Relaxed structures: amorphous SiO2/HfO2 with an oxide layer of 75% Ba and 25% Mo

Each slab has the added oxide between SiO2 below and HfO2 above. Learned potentials melted, quenched and relaxed it. DFT then relaxed only its middle, for up to 12 steps.

A slab (Ba6Hf24Mo2O108Si24), relaxed in r2SCAN:
164
Lattice="10.5 0 0 0 10.5 0 0 0 30" pbc="T T F"
O 4.816 9.271 5.24
O 5.303 1.534 5.367
O 2.946 6.941 5.464
O 7.318 10.379 5.452
O 1.127 8.597 5.555
O 5.71 4.229 5.668
Si 5.718 0.02 5.814
O 1.994 0.681 5.884
O 5.503 6.865 5.948
O 0.053 6.23 6.031
Si 4.252 7.87 5.956
Si 1.434 7.113 6.149
Si 5.011 2.874 6.249
O 3.381 3.003 6.215
O 7.854 5.862 6.166
O 9.991 10.393 6.158
O 0.699 2.908 6.324
O 8.59 2.023 6.441
Si 1.025 9.971 6.383
Si 8.499 0.38 6.464
Si 6.28 5.552 6.455
Si 2.096 2.129 6.64
Si 9.253 5.872 6.999
Si 9.8 2.844 7.171
O 5.594 0.103 7.437
O 3.852 8.416 7.423
O 9.397 4.352 7.537
O 5.571 2.79 7.793
O 1.685 7.072 7.769
O 1.512 9.627 7.913
O 8.112 10.235 7.907
O 6.005 5.307 8.056
O 2.183 1.842 8.244
O 9.069 6.907 8.262
Si 2.499 8.381 8.305
O 10.091 1.973 8.508
Si 6.66 10.375 8.619
Si 5.738 3.947 8.932
Si 0.976 1.875 9.329
O 4.284 4.249 9.639
O 6.415 9.083 9.633
O 6.728 1.102 9.707
Si 9.758 6.968 9.762
O 2.748 8.309 9.877
O 6.843 3.846 10.079
O 0.504 5.926 10.075
O 10.094 8.568 10.055
O 0.917 0.516 10.206
O 1.037 3.215 10.19
O 8.557 6.442 10.662
Si 10.304 9.993 10.822
O 8.976 0.476 10.967
Si 0.883 4.607 11.031
Si 3.963 4.866 11.111
Si 7.445 0.962 11.165
O 4.168 6.48 11.193
Si 3.394 7.915 11.317
Si 6.168 8.896 11.255
O 2.442 4.724 11.589
O 4.591 8.968 11.593
Si 6.623 3.818 11.697
O 7.199 2.315 12.047
O 5.02 3.99 12.037
O 6.853 7.665 12.025
O 6.703 10.272 11.995
Si 8.031 6.473 12.183
O 10.485 4.416 12.299
O 0.232 9.736 12.338
O 7.348 5.013 12.441
O 2.283 8.055 12.486
O 9.065 6.85 13.293
Ba 10.437 1.965 13.397
Si 1.485 9.295 13.37
O 2.383 0.071 13.653
Ba 4.855 1.047 14.081
Ba 0.872 6.059 14.307
O 8.571 0.968 14.611
O 0.69 8.649 14.592
Ba 8.36 8.906 14.625
O 10.278 3.894 15.232
O 4.472 5.284 15.596
O 6.151 2.402 15.703
O 6.164 10.249 15.702
O 2.877 7.502 15.764
O 0.659 1.445 15.999
Hf 7.59 1.259 16.28
O 5.875 7.607 16.25
Mo 4.297 6.758 16.48
Mo 0.131 2.947 16.69
Ba 1.663 9.606 17.031
O 8.332 9.615 17.021
O 1.675 3.85 17.109
O 8.744 2.879 17.156
Hf 6.124 9.329 17.508
Ba 5.48 3.759 17.749
O 4.199 9.02 18.003
O 4.001 6.163 18.159
O 6.762 0.699 18.31
O 0.1 7.998 18.46
O 10.436 0.152 18.634
O 0.104 2.773 18.707
O 7.349 5.339 18.681
O 0.024 5.33 18.922
O 7.117 8.251 18.894
Hf 9.056 9.156 18.91
O 3.444 0.824 18.979
Hf 1.642 4.01 19.235
Hf 8.854 4.152 19.211
O 3.585 3.887 19.431
O 2.315 7.782 20.024
Hf 3.637 9.401 19.962
O 8.641 2.418 20.199
O 5.697 2.604 20.183
Hf 0.358 6.923 20.171
Hf 0.126 1.199 20.258
Hf 7.008 1.183 20.29
Hf 3.793 6.224 20.29
Hf 7.104 6.673 20.262
Hf 3.767 2.018 20.446
O 9.005 7.689 20.445
O 4.98 7.819 20.359
O 1.71 2.554 20.599
O 8.831 10.416 20.681
O 5.227 0.037 20.799
O 8.698 5.195 20.848
O 5.509 5.35 20.805
O 1.835 5.392 20.752
O 1.837 10.384 20.809
O 0.103 1.2 22.423
O 3.603 1.205 22.417
O 7.098 1.201 22.419
O 0.1 6.451 22.427
O 3.605 6.455 22.425
O 7.1 6.451 22.428
O 0.103 3.924 22.618
O 3.597 3.928 22.62
O 7.099 3.927 22.619
O 0.1 9.175 22.614
O 3.599 9.179 22.622
O 7.101 9.174 22.618
Hf 1.85 5.039 22.912
Hf 5.349 5.041 22.913
Hf 8.852 5.041 22.91
Hf 1.849 10.291 22.904
Hf 5.351 10.289 22.905
Hf 8.85 10.29 22.904
Hf 0.1 2.454 24.005
Hf 3.599 2.452 24.005
Hf 7.098 2.454 24.003
Hf 0.1 7.707 24.007
Hf 3.6 7.705 24.009
Hf 7.101 7.703 24.009
O 1.858 1.159 24.377
O 5.352 1.159 24.377
O 8.843 1.162 24.375
O 1.848 3.599 24.438
O 5.346 3.599 24.433
O 8.852 3.601 24.43
O 1.856 6.411 24.381
O 5.35 6.408 24.387
O 8.852 6.411 24.383
O 5.351 8.848 24.431
O 1.846 8.852 24.431
O 8.851 8.852 24.431

A slab (Ba6Hf24Mo2O108Si24), relaxed in r2SCAN:
164
Lattice="10.5 0 0 0 10.5 0 0 0 30" pbc="T T F"
O 3.835 1.949 5.284
O 5.42 7.312 5.282
O 7.179 9.641 5.444
O 4.566 9.791 5.366
O 4.214 4.76 5.53
O 2.009 0.063 5.717
O 2.869 7.014 5.821
O 0.617 8.298 5.774
Si 5.799 8.831 5.848
O 9.753 10.49 5.775
Si 3.579 0.453 5.927
O 0.619 5.64 5.91
Si 4.319 6.324 6.026
O 7.817 1.751 6.133
Si 3.627 3.347 6.129
Si 8.202 0.136 6.256
O 2.006 3.444 6.307
Si 0.658 9.84 6.272
O 9.778 3.491 6.418
Si 1.352 7.005 6.37
Si 0.667 4.243 6.74
Si 8.435 2.931 7.117
O 5.976 8.555 7.441
O 3.978 0.544 7.505
O 4.425 3.103 7.525
O 7.401 4.099 7.64
O 4.625 6.351 7.628
O 0.725 9.852 7.881
O 8.092 10.269 7.85
O 1.272 7.04 8.003
O 0.771 4.534 8.338
Si 4.677 1.736 8.364
O 8.822 2.155 8.484
Si 5.634 7.336 8.454
O 6.238 1.427 8.688
Si 7.788 0.97 8.899
O 6.863 6.361 8.904
Si 1.117 5.91 9.108
Si 7.11 4.705 9.188
O 2.85 9.225 9.406
Si 1.251 9.656 9.408
O 3.803 1.879 9.691
O 5.211 8.169 9.794
O 2.499 5.929 9.923
O 1.112 0.65 9.986
O 5.799 4.266 10.071
O 8.387 4.331 10.149
O 10.366 6.176 10.084
Ba 8.512 8.499 10.146
O 0.428 8.641 10.274
O 7.949 0.43 10.382
Si 3.961 8.966 10.528
O 10.162 2.358 11.138
Si 3.765 1.494 11.249
O 4.265 10.38 11.329
Si 9.228 3.622 11.401
Si 2.903 6.319 11.444
Si 0.773 1.182 11.48
Si 5.177 4.153 11.618
O 3.517 7.831 11.631
Si 0 6.172 11.702
O 3.873 5.106 11.818
O 2.307 1.715 11.891
O 4.822 2.571 11.919
O 10.234 4.662 12.111
O 1.486 6.513 12.235
O 9.341 7.127 12.273
O 0.211 0.168 12.562
O 8.174 3.291 12.582
O 6.187 4.782 12.689
Ba 8.014 0.804 13.3
O 7.257 7.998 13.607
Si 7.37 4.266 13.705
Si 8.638 7.162 13.806
Ba 1.6 8.791 13.929
O 8.256 5.591 14.123
O 2.699 6.32 14.557
O 2.423 2.123 14.676
O 9.712 7.922 14.703
O 10.004 1.8 14.945
O 6.972 3.339 14.897
Hf 6.14 8.384 15.276
O 6.62 10.295 15.296
O 4.138 8.706 15.389
Mo 1.037 2.276 15.709
O 5.231 6.452 15.744
Mo 3.454 6.748 16.034
Ba 9.293 9.897 16.448
Ba 4.32 0.788 16.461
O 1.032 3.869 16.495
O 1.357 0.893 16.823
O 2.115 7.922 16.763
O 7.314 7.988 16.816
O 3.086 5.492 17.272
Ba 6.99 4.38 17.391
O 5.536 2.334 18.439
O 8.275 2.342 18.406
O 2.908 2.608 18.435
Hf 1.692 4.35 18.57
O 0.701 6.242 18.623
O 5.79 6.422 18.589
O 0.313 9.695 18.585
O 5.598 9.821 18.576
O 2.883 9.876 18.599
O 0.42 2.7 18.741
Hf 1.671 8.133 18.742
O 8.132 9.88 18.655
Hf 6.85 8.134 18.782
Hf 1.68 1.014 19.018
Hf 6.996 1.008 19.128
O 8.61 4.681 19.683
O 8.527 7.726 19.849
O 3.23 4.66 19.869
O 3.27 7.754 19.9
Hf 4.344 2.773 20.027
Hf 9.439 2.833 20.056
Hf 4.27 9.74 20.135
Hf 4.615 6.134 20.157
Hf 9.836 6.152 20.167
Hf 9.543 9.727 20.183
O 3.177 1.044 20.42
O 0.423 0.851 20.599
O 8.401 1.02 20.586
O 5.638 4.391 20.616
O 0.529 4.451 20.582
O 0.484 8.05 20.59
O 5.721 8.075 20.609
O 5.654 0.965 20.654
O 4.531 2.728 22.26
O 9.785 2.712 22.261
O 4.534 6.218 22.26
O 9.789 6.215 22.263
O 4.532 9.716 22.253
O 9.782 9.721 22.256
O 7.064 6.216 22.45
O 1.809 9.721 22.448
O 1.809 2.722 22.46
O 7.059 2.722 22.455
O 1.812 6.219 22.456
O 7.056 9.717 22.459
Hf 0.694 0.97 22.742
Hf 5.947 0.97 22.742
Hf 0.696 4.47 22.747
Hf 5.943 4.47 22.745
Hf 0.696 7.97 22.74
Hf 5.945 7.965 22.741
Hf 3.28 2.721 23.846
Hf 8.53 2.717 23.843
Hf 3.281 6.22 23.846
Hf 8.529 6.216 23.843
Hf 3.28 9.72 23.836
Hf 8.532 9.717 23.841
O 4.572 0.972 24.208
O 9.823 0.965 24.215
O 4.574 4.473 24.22
O 9.823 4.465 24.217
O 4.574 7.97 24.212
O 9.824 7.972 24.209
O 2.133 0.968 24.267
O 7.383 0.971 24.269
O 2.132 4.473 24.277
O 7.382 4.47 24.271
O 2.133 7.974 24.267
O 7.383 7.963 24.269

A slab (Ba6Hf24Mo2O108Si24), relaxed in r2SCAN:
164
Lattice="10.5 0 0 0 10.5 0 0 0 30" pbc="T T F"
O 3.696 0.195 5.29
O 1.957 2.213 5.327
O 0.95 10.071 5.377
O 6.264 9.827 5.49
Si 2.177 0.62 5.75
O 7.103 7.134 5.663
O 8.821 9.131 5.673
O 6.562 4.452 5.758
O 1.336 4.87 5.844
O 9.173 5.46 5.754
O 0.394 7.495 6.005
Si 5.102 0.3 6.146
O 3.919 3.954 6.102
Si 7.304 8.705 6.118
Si 2.313 3.588 6.194
Si 7.601 5.665 6.2
Si 10.387 9.056 6.161
O 5.554 1.892 6.266
Si 0.138 5.901 6.354
Si 5.445 3.518 6.56
O 2.238 0.575 7.358
O 4.855 10.169 7.63
O 2.057 3.175 7.741
O 6.982 8.707 7.731
O 10.259 9.547 7.703
O 7.612 5.646 7.823
O 0.058 5.784 7.969
O 5.776 3.847 8.15
Si 1.889 1.726 8.426
O 4.657 7.613 8.536
Si 5.565 8.991 8.496
O 2.949 5.704 8.607
O 0.335 1.472 8.822
Si 6.919 4.729 8.954
Si 1.339 5.642 9.029
Si 10.296 10.442 9.032
O 6.84 1.789 9.381
Si 4.276 6.329 9.405
O 2.8 1.572 9.718
O 8.806 10.406 9.675
O 5.702 5.586 9.781
O 1.183 4.299 9.917
O 8.082 4.423 10.052
O 1.156 6.868 10.096
O 5.58 9.494 10.052
O 0.767 9.677 10.086
Si 7.839 1.105 10.328
O 3.696 6.723 10.879
O 8.945 2.06 11.072
Si 2.904 1.542 11.322
Si 8.652 3.624 11.406
Si 2.168 6.897 11.397
Ba 8.39 8.202 11.377
Si 5.501 10.414 11.44
O 4.485 1.213 11.544
Si 1.224 4.163 11.533
O 7.087 0.296 11.609
Si 0.988 9.675 11.702
O 2.284 2.963 11.877
O 10.169 4.063 11.946
O 2.014 0.396 12.037
O 1.859 8.304 12.102
O 1.811 5.536 12.232
O 6.411 7.307 12.462
O 7.677 3.79 12.625
O 10.171 9.623 12.557
O 5.035 9.516 12.687
Ba 5.473 4.952 12.872
Si 5.38 8.081 13.437
O 4.018 7.308 13.804
Ba 8.859 1.951 14.322
O 3.928 3.317 14.351
O 6.115 1.421 14.574
O 6.215 8.414 14.835
Ba 2.115 8.816 14.88
O 3.411 0.511 15.042
Mo 4.515 1.864 15.167
O 9.791 4.251 15.217
O 6.133 5.757 15.347
O 9.909 10.482 15.796
Si 6.322 7.193 16.02
Ba 3.874 5.121 16.444
Ba 7.128 10.279 16.54
O 1.163 5.84 16.58
O 1.381 3.032 16.726
Mo 0.214 4.365 16.664
O 7.693 7.581 16.825
O 8.341 2.143 16.902
O 4.704 2.355 16.869
O 4.982 7.509 16.954
O 0.968 8.925 17.26
Si 10.355 10.117 17.265
O 0.201 0.88 18.337
O 9.928 4.009 18.319
O 9.187 9.536 18.286
O 6.369 3.753 18.632
Hf 8.001 2.593 18.717
O 3.109 3.715 18.691
O 3.041 6.401 18.696
O 6.454 9.012 18.741
O 3.068 1.191 18.805
O 6.441 1.187 18.772
O 10.02 6.777 18.794
O 3.13 8.918 18.761
O 6.502 6.451 18.888
Hf 1.437 7.711 18.882
Hf 8.132 7.731 18.9
Hf 1.478 2.436 18.951
Hf 4.802 7.764 19.032
Hf 4.765 2.487 19.086
Hf 9.984 5.266 20.232
O 1.099 9.209 20.217
Hf 9.915 10.4 20.228
O 1.168 3.989 20.273
O 8.335 4.04 20.271
Hf 3.017 5.097 20.274
Hf 6.524 5.07 20.285
Hf 3.012 10.295 20.26
Hf 6.515 10.323 20.294
O 8.406 1.313 20.476
O 8.287 9.183 20.538
O 4.762 3.948 20.559
O 4.784 9.234 20.576
O 4.763 1.244 20.731
O 1.228 1.279 20.683
O 1.321 6.51 20.681
O 4.7 6.492 20.707
O 8.278 6.517 20.706
O 3.01 0.128 22.363
O 6.515 0.129 22.363
O 10.014 0.128 22.364
O 3.018 5.379 22.363
O 6.52 5.378 22.36
O 10.015 5.377 22.362
O 3.019 2.656 22.563
O 6.521 2.657 22.56
O 10.018 2.656 22.561
O 3.018 7.907 22.557
O 6.516 7.906 22.555
O 10.018 7.906 22.557
Hf 1.267 1.544 22.849
Hf 4.77 1.546 22.847
Hf 8.268 1.544 22.849
Hf 1.268 6.795 22.845
Hf 4.767 6.795 22.843
Hf 8.267 6.794 22.842
Hf 3.019 4.13 23.95
Hf 6.521 4.133 23.947
Hf 10.018 4.13 23.949
Hf 3.016 9.382 23.948
Hf 6.516 9.379 23.947
Hf 10.016 9.381 23.948
O 1.265 0.176 24.322
O 4.764 0.177 24.319
O 8.266 0.177 24.324
O 1.269 5.425 24.318
O 4.77 5.427 24.317
O 8.268 5.429 24.32
O 1.267 2.984 24.377
O 4.771 2.986 24.374
O 8.269 2.987 24.374
O 1.267 8.235 24.37
O 4.768 8.235 24.37
O 8.265 8.236 24.367

A slab (Ba6Hf24Mo2O108Si24), relaxed in r2SCAN:
164
Lattice="10.5 0 0 0 10.5 0 0 0 30" pbc="T T F"
O 8.274 3.358 5.224
O 6.327 1.685 5.306
O 5.627 4.313 5.54
O 10.084 5.055 5.633
O 4.597 10.316 5.665
O 1.891 0.118 5.764
Si 6.782 3.162 5.796
O 0.167 2.249 5.939
Si 9.652 3.538 6.08
O 1.067 7.062 6.086
O 9.02 7.674 6.106
O 9.786 10.264 6.065
Si 5.993 0.391 6.233
O 7.184 9.766 6.168
O 3.271 8.268 6.305
O 3.303 5.57 6.381
Si 10.114 6.482 6.444
Si 3.222 9.884 6.386
Si 0.534 0.724 6.468
Si 8.67 9.215 6.596
Si 4.653 4.762 6.805
Si 2.508 6.942 6.798
O 6.888 3.154 7.424
O 4.352 3.371 7.642
O 9.363 3.619 7.663
O 5.704 0.952 7.757
O 5.41 5.811 7.771
O 3.261 10.345 7.938
O 9.987 6.098 8.036
O 0.81 0.624 8.097
Si 5.638 2.513 8.23
O 8.748 9.251 8.218
O 2.224 7.022 8.39
Si 9.175 4.836 8.702
O 6.569 7.898 8.716
Si 2.168 0.381 8.987
O 7.698 5.417 8.966
Si 6.348 6.304 8.971
O 2.743 1.871 9.279
Si 7.713 8.86 9.448
O 2.715 4.538 9.687
Si 2.22 6.108 9.734
O 5.829 2.873 9.794
O 9.552 4.147 10.078
O 1.936 10.062 10.333
O 7.173 10.097 10.276
Ba 8.551 1.898 10.445
Si 2.624 3.045 10.359
O 5.763 6.237 10.457
O 8.621 7.977 10.539
O 0.856 6.035 10.592
O 3.18 7.049 10.624
O 1.25 2.716 11.167
O 3.796 2.77 11.447
Si 5.419 2.972 11.43
O 0.026 9.288 11.902
Si 1.536 9.863 11.891
Si 5.781 5.999 12.039
Si 9.328 8.182 11.965
O 6.361 1.905 12.091
O 5.543 4.42 12.159
Si 0.631 5.805 12.183
Si 3.127 7.3 12.203
O 9.944 6.809 12.543
O 2.674 8.846 12.513
O 4.665 7.084 12.616
Ba 5.742 10.04 12.719
O 1.605 0.678 12.803
O 0.365 4.373 12.879
O 2.051 6.303 12.893
O 7.095 6.37 12.874
Mo 0.757 2.51 12.992
O 9.665 1.888 13.127
O 8.314 8.618 13.194
Si 7.668 7.318 14.091
O 1.561 2.603 14.534
O 4.634 5.958 14.823
O 6.415 8.106 14.817
O 5.516 0.607 14.973
O 8.594 6.567 15.101
O 5.365 3.345 15.499
O 3.906 8.573 15.782
Ba 2.101 0.104 15.861
Mo 4.984 7.204 15.94
Si 5.352 1.821 16.014
Ba 3.058 4.19 16.136
Ba 7.684 4.378 16.218
Ba 8.133 10.219 16.189
O 10.326 1.08 16.755
O 3.863 1.688 16.829
O 6.724 1.722 16.967
O 6.464 6.666 17.039
O 3.887 6.346 17.259
O 1.824 0.465 18.548
Hf 10.411 1.601 18.62
O 1.693 3 18.594
O 8.665 3.032 18.628
O 8.757 5.775 18.64
O 8.512 0.486 18.656
O 1.504 5.755 18.669
O 1.559 8.278 18.693
O 8.711 8.321 18.651
O 5.19 0.459 18.781
O 5.145 3.084 18.763
Hf 7.058 7.089 18.92
O 5.133 8.058 18.872
Hf 3.467 1.656 18.964
Hf 6.876 1.686 19.038
Hf 3.202 7.054 18.99
Hf 10.388 6.94 19.166
O 6.698 5.469 20.037
Hf 1.597 4.272 20.17
Hf 8.694 4.304 20.179
O 3.528 5.467 20.164
Hf 1.669 9.682 20.213
Hf 8.649 9.672 20.247
O 10.426 0.257 20.254
Hf 5.128 4.25 20.331
Hf 5.159 9.579 20.267
O 3.41 0.248 20.502
O 6.903 0.242 20.562
O 10.405 3.011 20.61
O 10.383 5.515 20.576
O 3.351 2.958 20.686
O 6.947 3 20.706
O 3.325 8.234 20.703
O 6.983 8.216 20.679
O 10.378 8.24 20.721
O 1.649 4.125 22.367
O 5.151 4.129 22.368
O 8.642 4.13 22.369
O 1.649 9.374 22.362
O 5.15 9.378 22.364
O 8.641 9.378 22.363
O 1.653 1.599 22.558
O 5.154 1.601 22.564
O 8.652 1.602 22.561
O 1.652 6.848 22.56
O 5.152 6.851 22.564
O 8.651 6.851 22.562
Hf 3.403 2.714 22.849
Hf 10.403 2.714 22.85
Hf 3.404 7.963 22.847
Hf 6.901 7.968 22.849
Hf 10.402 7.962 22.846
Hf 6.902 2.719 22.852
Hf 1.652 0.127 23.945
Hf 5.153 0.128 23.949
Hf 8.651 0.129 23.948
Hf 1.652 5.377 23.95
Hf 5.153 5.379 23.953
Hf 8.65 5.38 23.953
O 3.402 4.083 24.323
O 6.9 4.085 24.331
O 10.401 4.084 24.321
O 3.401 9.333 24.318
O 6.9 9.335 24.325
O 10.4 9.333 24.315
O 3.402 1.274 24.375
O 6.903 1.276 24.376
O 10.404 1.274 24.374
O 3.401 6.526 24.377
O 6.903 6.527 24.378
O 10.403 6.526 24.375

A slab (Ba6Hf24Mo2O108Si24), relaxed in r2SCAN:
164
Lattice="10.5 0 0 0 10.5 0 0 0 30" pbc="T T F"
O 10.432 10.447 5.037
O 2.629 0.649 5.138
O 0.204 5.222 5.135
O 7.85 9.579 5.16
O 0.784 2.546 5.316
O 2.8 4.302 5.255
O 8.093 5.905 5.326
O 5.471 4.987 5.367
O 6.049 7.687 5.52
O 9.876 7.841 5.489
O 5.212 10.276 5.534
Si 1.084 0.961 5.619
Si 1.238 4.073 5.716
Si 9.383 9.387 5.73
Si 6.55 6.152 5.833
Si 9.622 6.257 5.836
O 4.524 2.376 5.851
Si 6.425 9.243 5.918
Si 4.026 0.804 6.007
Si 4.257 4.004 5.95
O 1.032 0.646 7.206
O 1.184 4.244 7.328
O 9.28 9.691 7.335
O 6.723 6.075 7.428
O 3.598 0.367 7.54
O 4.113 4.438 7.507
O 9.85 6.064 7.454
O 6.734 9.429 7.52
Si 2.177 0.593 8.329
Si 0.467 5.274 8.348
Si 8.024 10.09 8.284
O 7.815 1.216 8.374
O 5.628 2.714 8.654
Si 4.664 3.992 8.936
O 1.295 6.69 8.858
Si 6.512 6.336 9.024
O 1.896 9.556 9.043
O 1.976 1.769 9.348
Si 6.992 2.138 9.394
O 5.883 7.801 9.36
O 5.391 5.277 9.557
O 7.91 3.413 9.704
O 0.147 4.473 9.669
Si 1.829 8.027 9.671
O 8.344 9.688 9.808
O 3.479 3.737 10.027
O 7.805 5.986 9.959
O 3.36 7.581 10.042
Si 4.771 8.21 10.48
Si 2.571 2.518 10.629
O 6.8 1.172 10.718
Si 7.858 4.582 10.845
O 4.607 9.739 10.979
O 1.05 8.147 11.132
Si 7.915 10.497 11.177
Si 0.317 4.382 11.289
O 3.512 1.606 11.509
O 1.346 3.128 11.498
O 9.261 4.364 11.723
O 5.309 7.405 11.825
O 6.695 4.335 11.879
O 1.148 5.653 11.879
O 7.235 9.29 12.018
O 8.99 0.704 12.102
Si 0.729 7.144 12.387
Ba 4.105 5.097 12.518
Mo 4.272 0.246 12.69
O 9.629 7.173 12.659
Si 6.224 8.347 12.813
O 5.193 1.441 13.542
O 2.793 10.444 13.47
Ba 7.628 2.688 13.628
O 5.19 9.297 13.581
O 7.087 7.301 13.693
O 1.511 7.606 13.736
Ba 0.162 10.36 13.809
O 0.238 3.886 13.931
Si 8.739 7.268 14.023
O 5.524 4.531 14.391
O 9.148 8.569 14.827
O 2.829 5.606 14.862
O 8.66 5.896 14.9
Si 2.251 7.052 15.207
O 1.877 1.964 15.27
Mo 0.495 3.061 15.425
O 9.626 1.9 15.503
Hf 6.721 5.522 15.463
O 3.438 8.084 15.646
Ba 3.902 3.723 16.428
O 1.16 7.222 16.444
O 6.878 3.958 16.62
O 5.996 6.936 16.577
O 1.006 4.158 16.771
Ba 8.795 7.465 17.225
Hf 4.66 8.289 17.234
O 5.551 9.993 17.279
Ba 1.135 0.315 17.87
O 2.862 8.875 18.294
O 2.724 2.357 18.427
O 2.802 5.549 18.412
O 8.001 1.882 18.509
O 0.018 2.534 18.501
Hf 1.498 7.213 18.479
Hf 7.019 3.738 18.614
O 8.128 5.447 18.666
O 7.886 9.33 18.65
Hf 6.602 0.434 18.758
O 5.45 2.254 18.778
Hf 1.389 3.943 18.925
O 10.445 8.375 18.998
O 0.237 5.716 19.095
O 5.415 4.787 19.174
O 4.802 7.6 19.263
O 5.018 0.153 20.036
O 10.237 0.259 20.013
Hf 3.842 1.962 20.006
Hf 9.47 2.076 20.081
Hf 4.079 5.766 20.077
Hf 3.679 9.113 20.236
Hf 9.015 9.207 20.25
O 2.503 0.347 20.385
Hf 9.111 5.443 20.373
O 2.397 7.352 20.412
O 8.139 3.634 20.491
O 3.053 3.853 20.504
O 7.674 0.41 20.659
O 0.385 3.706 20.715
O 8.277 7.299 20.89
O 5.237 5.936 21.919
O 5.238 8.953 21.863
O 0.05 5.844 22.005
O 0.058 1.777 22.117
O 0.108 8.992 22.062
O 2.624 9.088 22.129
O 5.436 2.123 22.186
O 2.701 5.626 22.188
O 2.641 1.97 22.274
Hf 6.628 0.283 22.422
Hf 1.801 3.834 22.416
Hf 1.594 7.289 22.434
Hf 1.512 0.285 22.498
O 7.896 5.327 22.478
Hf 6.837 7.153 22.605
O 7.872 9.179 22.649
O 7.947 1.695 23.074
Hf 4.111 9.061 23.543
Hf 6.748 3.632 23.564
Hf 9.475 5.513 23.662
Hf 4.23 5.762 23.697
Hf 9.533 8.854 23.7
Hf 4.163 1.875 23.795
Hf 9.708 2.175 23.795
O 0.471 3.838 23.941
O 3.387 3.839 23.866
O 5.406 0.098 23.991
O 0.281 7.265 24.003
O 2.967 7.379 24.032
O 5.459 7.591 23.979
O 2.856 0.222 24.105
O 10.379 0.249 24.148
O 8.341 7.205 24.122
O 8.558 3.785 24.503
O 5.919 5.118 24.483
O 5.689 2.565 24.803

A slab (Ba6Hf24Mo2O108Si24), relaxed in r2SCAN:
164
Lattice="10.5 0 0 0 10.5 0 0 0 30" pbc="T T F"
O 8.019 7.15 5.212
O 6.321 9.27 5.318
O 5.318 6.712 5.464
O 4.869 4.063 5.605
O 8.17 0.663 5.668
O 5.598 1.404 5.84
Si 6.573 7.713 5.79
O 0.346 6.641 5.86
O 3.066 2.214 6.018
Si 6.651 0.181 6.104
O 2.818 5.676 6.111
Si 4.449 5.534 6.205
O 0.367 1.914 6.256
Si 4.62 2.615 6.337
Si 9.285 6.987 6.251
O 8.524 3.012 6.437
Si 9.27 1.555 6.533
O 1.88 10.378 6.583
Si 1.857 1.486 6.815
Si 1.638 6.504 6.861
O 9.398 8.479 6.903
O 8.886 5.684 7.133
O 2.342 7.92 7.181
O 6.735 7.722 7.41
Si 8.494 4.187 7.549
O 6.513 10.289 7.703
O 4.791 5.529 7.8
Si 1.972 9.331 7.816
O 9.37 0.597 7.856
O 4.869 2.918 7.939
O 7.057 4.287 8.25
Si 9.541 9.507 8.159
O 1.124 5.967 8.328
O 2.27 1.735 8.403
Si 6.81 8.898 8.52
O 9.59 3.572 8.578
Si 5.484 4.293 8.595
O 0.569 9.319 8.652
O 3.149 9.835 8.808
O 8.351 9.062 9.162
Si 2.93 0.766 9.601
O 5.858 8.798 9.784
O 4.471 1.272 9.862
Si 1.079 6.15 9.941
Si 9.914 3.663 10.176
O 5.157 4.349 10.168
O 2.677 6.402 10.302
O 0.636 4.65 10.471
O 0.028 7.165 10.538
O 8.466 4.147 10.853
O 2.143 0.56 10.963
O 6.793 1.967 11.112
O 10.221 2.344 11.098
Si 5.261 1.372 11.236
Si 5.849 8.863 11.422
Ba 10.379 9.631 11.394
Si 3.428 6.754 11.685
Si 4.923 4.144 11.767
O 4.733 7.713 11.755
Si 7.555 3.21 11.852
O 5.285 10.383 11.915
O 4.49 2.58 12.105
O 7.238 8.543 12.092
O 3.955 5.306 12.313
O 6.432 4.26 12.421
O 2.34 7.573 12.524
Ba 8.611 6.477 12.556
Si 10.134 2.358 12.78
O 8.53 2.707 13.031
O 0.043 0.945 13.339
O 0.493 3.595 13.43
O 10.367 7.963 13.416
Ba 2.634 0.519 13.77
Si 1.335 7.505 13.821
O 1.51 5.937 14.26
Si 0.756 4.584 14.722
O 2.015 8.591 14.773
O 7.815 6.867 15.189
O 9.834 5.082 15.289
Ba 5.251 7.493 15.565
O 1.677 3.871 15.84
O 3.959 9.897 15.929
O 7.516 4.109 15.998
O 1.305 0.394 16.071
O 4.602 4.633 16.153
Ba 9.085 10.352 16.165
Mo 8.322 5.643 16.355
O 6.425 9.732 16.511
O 6.07 1.959 16.626
O 3.054 7.181 16.778
Hf 2.063 9.039 16.782
Mo 5.166 0.438 16.961
O 0.19 8.385 17.049
O 3.523 1.626 17.147
Hf 1.411 2.113 17.1
O 9.932 2.274 17.305
Hf 3.01 5.229 17.27
Hf 5.945 3.971 17.485
O 6.91 5.915 17.608
O 9.362 6.107 17.849
O 2.341 3.507 18.396
O 8.471 0.334 18.593
O 4.551 5.356 18.551
O 4.877 0.117 18.679
O 1.558 5.846 18.683
O 1.521 1.022 18.818
Hf 0.304 7.368 18.821
O 7.813 3.811 18.898
O 2.011 8.757 18.893
Hf 9.086 2.231 19.102
O 5.184 2.947 19.138
Hf 3.482 1.769 19.321
O 7.72 7.835 19.628
Hf 8.097 5.832 19.682
O 10.492 3.205 20.005
Hf 1.439 4.45 20.238
Ba 4.848 8.451 20.235
O 10.258 8.686 20.191
Hf 8.296 9.707 20.265
Hf 1.187 10.144 20.274
Hf 4.654 4.521 20.406
O 10.008 5.935 20.466
O 9.927 0.654 20.727
O 3.07 3.172 20.722
O 6.381 5.656 20.738
O 6.672 0.143 20.802
O 3.068 0.342 20.756
O 3.127 5.79 20.827
O 1.31 4.49 22.431
O 4.805 4.492 22.434
O 8.315 4.494 22.433
O 1.305 9.741 22.426
O 4.815 9.742 22.427
O 8.309 9.743 22.426
O 1.314 1.769 22.614
O 4.808 1.77 22.619
O 8.311 1.769 22.619
O 1.311 7.016 22.624
O 4.81 7.018 22.621
O 8.308 7.018 22.622
Hf 3.06 0.652 22.905
Hf 6.559 0.652 22.907
Hf 10.061 0.65 22.906
Hf 3.06 5.899 22.916
Hf 6.559 5.902 22.913
Hf 10.059 5.899 22.916
Hf 1.312 3.234 24.012
Hf 4.809 3.235 24.014
Hf 8.313 3.235 24.012
Hf 1.31 8.485 24.011
Hf 4.811 8.486 24.01
Hf 8.31 8.489 24.011
O 3.059 2.082 24.439
O 6.559 2.088 24.435
O 10.063 2.085 24.433
O 3.055 4.525 24.39
O 6.56 4.528 24.384
O 10.064 4.527 24.39
O 3.062 7.335 24.442
O 6.558 7.338 24.439
O 10.058 7.338 24.439
O 3.057 9.776 24.373
O 6.562 9.781 24.382
O 10.059 9.779 24.381
